Relaxed surfaces of Ba3O2Cl (P-3m1)

Miller indices refer to the conventional cell with roughly a = 4.0 Å, c = 10.2 Å. A slab's termination, or an adsorbate's site, needn't be the most stable one. Unless it was free, the lattice is the bulk crystal's, which may come from another functional.

A (01-13) slab (15 Ba, 5 Cl and 10 O atoms), relaxed in r2SCAN with the first 10 atoms held:
30
Lattice="3.9857 0 0 -1.9929 14.7934 0 0 0 27.3601" pbc="T T F"
Cl 1.993 11.021 12.065
Ba 0 8.596 12.83
O 1.993 6.836 12.944
Ba 0 4.832 13.297
O 1.993 2.828 13.65
Ba 0 1.068 13.765
Cl 0 13.437 14.53
Ba 1.993 11.013 15.295
O 0 9.252 15.409
Ba 1.993 7.249 15.762
Ba 0 3.148 7.152
Ba 0 14.37 7.239
O 1.993 1.98 8.102
Ba 1.992 10.908 8.591
O -0.001 12.403 8.915
Cl -0.001 8.546 9.629
Ba 1.993 6.021 10.175
Ba 1.994 2.397 10.687
O 0 4.321 10.728
Ba -0.001 13.466 11.202
O -0.002 0.351 11.389
O 0 5.234 16.211
Ba 1.993 3.514 16.388
Cl 0 1.011 16.984
O 1.993 12.009 17.607
Ba 0 13.466 17.996
O 1.993 7.554 18.352
Ba 0 6.089 18.91
Ba 1.992 9.864 19.095
Cl 1.993 3.758 19.425

A (01-13) slab (30 Ba, 10 Cl and 20 O atoms), relaxed in r2SCAN:
60
Lattice="7.9714 0 0 -1.9929 14.7934 0 0 0 28.1253" pbc="T T F"
Ba 5.983 14.213 7.105
Ba 1.998 12.647 7.247
Ba 5.985 10.728 8.171
O -0.337 12.673 8.245
O 4.33 12.67 8.241
Cl -0.042 8.252 8.964
Cl 4.036 8.251 8.964
Ba 1.994 5.938 9.784
Ba 5.985 5.903 9.809
O 0.02 4.313 10.387
O 3.971 4.293 10.362
Ba 1.998 2.421 10.478
Ba 5.957 2.401 10.485
Ba 3.992 13.549 10.666
Ba 0.004 13.563 10.664
O -0.004 0.382 11.135
O 4 0.451 11.17
Cl 5.986 11.028 11.334
Cl 1.991 11.052 11.355
Ba 0.014 8.543 12.133
Ba 3.976 8.547 12.131
O 1.998 6.814 12.281
O 5.977 6.816 12.301
Ba 0.001 4.825 12.946
Ba 3.984 4.829 12.945
O 1.985 2.827 13.334
O 5.983 2.827 13.328
Ba 0 1.087 13.535
Ba 3.984 1.095 13.544
Cl 0 13.437 14.063
Cl 3.986 13.437 14.063
Ba 1.993 10.994 14.591
Ba 5.98 10.985 14.582
O 0.008 9.254 14.792
O 3.981 9.254 14.797
Ba 1.992 7.256 15.18
Ba 5.98 7.251 15.18
O -0.005 5.267 15.844
O 3.988 5.264 15.824
Ba 1.979 3.537 15.993
Ba 5.988 3.534 15.995
Cl 0.001 1.029 16.77
Cl 3.979 1.053 16.791
O 5.965 11.63 16.955
O 1.996 11.699 16.99
Ba -0.004 13.311 17.461
Ba 3.98 13.326 17.459
Ba -0.005 9.66 17.647
Ba 4.008 9.68 17.641
O 1.973 7.768 17.738
O 5.993 7.788 17.763
Ba -0.001 6.143 18.342
Ba 3.979 6.178 18.317
Cl 2.035 3.829 19.161
Cl 5.928 3.83 19.161
O 0.337 14.201 19.88
O 3.642 14.204 19.884
Ba 3.98 1.353 19.955
Ba 5.973 14.227 20.879
Ba 1.988 12.662 21.021

A (01-12) slab (15 Ba, 5 Cl and 10 O atoms), relaxed in r2SCAN:
30
Lattice="3.9857 0 0 0 12.6203 0 0 0 27.912" pbc="T T F"
Ba 1.993 7.068 7.702
Cl 0 4.373 8.005
Ba 1.993 10.78 8.297
Ba 1.993 1.782 8.382
O 0 8.52 8.387
O 0 0.059 8.507
Cl 1.993 6.256 10.917
Ba 0 8.788 10.896
O 1.993 2.038 10.99
O 1.993 10.595 10.967
Ba 0 3.77 11.241
Ba 0 12.604 11.161
Ba 1.993 10.726 13.782
O 0 3.909 13.915
Ba 1.993 1.888 13.956
Cl 0 8.198 13.956
O 0 12.487 13.997
Ba 1.993 5.67 14.13
Ba 0 0.006 16.671
Ba 0 3.792 16.751
O 1.993 1.738 16.922
O 1.993 5.802 16.945
Ba 0 7.609 17.016
Cl 1.993 10.141 16.995
O 0 3.717 19.405
Ba 1.993 1.994 19.53
O 0 7.877 19.525
Ba 1.993 5.616 19.615
Cl 0 12.024 19.907
Ba 1.993 9.328 20.21
